Relaxed crystal structures

AlC2P (P-4m2), relaxed in r2SCAN:
{"group": "P-4m2", "cell": {"a": 3.028, "c": 4.567}, "sites": [["Al", "1a", 0, 0, 0], ["P", "1c", 0.5, 0.5, 0.5], ["C", "2g", 0, 0.5, 0.2767]]}

AlC2P (Pmc21), relaxed in r2SCAN:
{"group": "Pmc2_1", "cell": {"a": 3.023, "b": 5.503, "c": 5.054}, "sites": [["Al", "2a", 0, 0.3308, 0], ["P", "2b", 0.5, 0.8458, 0.005], ["C", "2a", 0, 0.3153, 0.3993], ["C", "2b", 0.5, 0.8604, 0.3599]]}

AlBP2 (I-42d), relaxed in r2SCAN:
{"group": "I-42d", "cell": {"a": 5.089, "c": 9.698}, "sites": [["Al", "4a", 0, 0, 0], ["B", "4b", 0, 0, 0.5], ["P", "8d", 0.3069, 0.25, 0.125]]}
